Relaxed structures: Im-3m Li(110) on P6/mmm NbAu2(10-11)

8 cells of Li(110) on 3 of NbAu2(10-11), with [1-1-2] along [1-10-1]; the film is strained by +0.4% and −0.9% in the plane and −0.1% along its normal. The learned potential PET-MAD placed the film on the substrate, for up to three pairs of terminations. DFT then relaxed up to 6 Å on each side of the interface, with the rest of the substrate held and the rest of the film rigid, and the same atoms of each slab alone.

The interface (Au36Li40Nb18), relaxed in r2SCAN+rVV10:
94
Lattice="6.9756 4.8674 0 -6.9756 4.8674 0 0 0 38.4" pbc="T T F"
Au -4.649 4.682 7.585
Au 0.001 4.682 7.585
Au 4.652 4.682 7.585
Au 0.001 1.139 8.119
Nb -2.327 2.896 8.137
Nb 2.324 2.896 8.137
Au -2.325 6.006 8.119
Au 2.326 6.006 8.119
Nb -0.002 7.763 8.137
Au -0.001 3.182 9.892
Au -2.327 8.049 9.892
Au 2.324 8.049 9.892
Nb -4.652 6.198 10.186
Nb -0.001 6.198 10.186
Nb 4.649 6.198 10.186
Au -2.327 4.349 10.556
Au 2.324 4.349 10.556
Au -0.001 9.217 10.556
Au 0 1.625 12.137
Au -2.325 6.493 12.137
Au 2.325 6.493 12.137
Nb -4.65 4.605 12.486
Nb 0 4.605 12.486
Nb 4.65 4.605 12.486
Au -2.325 2.727 12.863
Au 2.325 2.727 12.863
Au 0 7.594 12.863
Au 0 0.081 14.371
Au -2.325 4.949 14.371
Au 2.325 4.949 14.371
Nb 0.008 3.104 14.701
Nb -2.333 7.971 14.701
Nb 2.325 7.97 14.709
Au 0 6.045 15.127
Au 4.65 6.045 15.127
Au -4.651 6.001 15.17
Au -2.323 3.373 16.644
Au -0.003 8.241 16.643
Au 2.325 3.327 16.671
Nb -0.005 1.498 17.01
Nb 2.325 6.346 17.02
Nb -2.321 6.365 17.009
Au 0.002 4.493 17.397
Au 4.648 4.493 17.397
Au -4.651 4.363 17.555
Au -2.453 1.847 19.014
Nb 2.324 4.849 19.043
Au 0.125 6.715 19.013
Nb -0.035 0.119 19.066
Au 2.324 1.717 19.086
Nb -2.291 4.987 19.065
Au -0.031 3.023 19.75
Au -2.297 7.891 19.751
Li 2.324 7.757 19.856
Li 2.321 3.153 21.239
Li 4.522 5.249 21.152
Li 0.122 5.25 21.151
Li -2.166 3.221 21.285
Li -0.165 8.086 21.285
Au -4.66 4.833 21.496
Li 0.254 1.488 21.722
Li -2.593 6.352 21.719
Li 2.319 6.498 23.103
Li 0.523 3.876 23.634
Li 4.114 3.876 23.635
Li -3.054 4.107 23.668
Li 0.712 8.976 23.668
Li -4.658 6.364 23.804
Li -1.333 1.536 23.939
Li -1.008 6.401 23.937
Li 0.574 1.477 26.103
Li -4.658 3.911 26.103
Li -1.17 3.911 26.103
Li 2.317 3.911 26.103
Li -2.914 6.345 26.103
Li 0.574 6.345 26.103
Li 4.061 6.345 26.103
Li -1.17 8.778 26.103
Li -1.17 1.464 28.517
Li -2.914 3.898 28.517
Li 0.574 3.898 28.517
Li 4.061 3.898 28.517
Li -4.658 6.331 28.517
Li -1.17 6.331 28.517
Li 2.317 6.331 28.517
Li 0.574 8.765 28.517
Li 0.571 1.479 30.875
Li -4.661 3.913 30.875
Li -1.173 3.913 30.875
Li 2.315 3.913 30.875
Li -2.917 6.346 30.875
Li 0.571 6.346 30.875
Li 4.059 6.346 30.875
Li -1.173 8.78 30.875

The strained slab of Im-3m Li(110) alone (Li40), relaxed in r2SCAN+rVV10:
40
Lattice="6.9756 4.8674 0 -6.9756 4.8674 0 0 0 23.04" pbc="T T F"
Li 0.571 1.344 6.751
Li -4.66 3.778 6.751
Li -1.173 3.778 6.751
Li 2.315 3.778 6.751
Li -2.916 6.212 6.751
Li 0.571 6.212 6.751
Li 4.059 6.212 6.751
Li -1.173 8.645 6.751
Li -1.17 1.332 9.108
Li -2.913 3.766 9.108
Li 0.574 3.766 9.108
Li 4.062 3.766 9.108
Li -4.657 6.199 9.108
Li -1.17 6.199 9.108
Li 2.318 6.199 9.108
Li 0.574 8.633 9.108
Li 0.574 1.341 11.517
Li -4.657 3.775 11.517
Li -1.169 3.775 11.517
Li 2.318 3.775 11.517
Li -2.913 6.209 11.517
Li 0.574 6.209 11.517
Li 4.062 6.209 11.517
Li -1.17 8.642 11.517
Li -1.169 1.328 13.93
Li -2.913 3.762 13.93
Li 0.574 3.762 13.93
Li 4.062 3.762 13.93
Li -4.657 6.195 13.93
Li -1.169 6.195 13.93
Li 2.318 6.195 13.93
Li 0.574 8.629 13.93
Li 0.572 1.343 16.289
Li -4.66 3.777 16.289
Li -1.172 3.777 16.289
Li 2.316 3.777 16.289
Li -2.916 6.21 16.289
Li 0.572 6.21 16.289
Li 4.059 6.21 16.289
Li -1.172 8.644 16.289
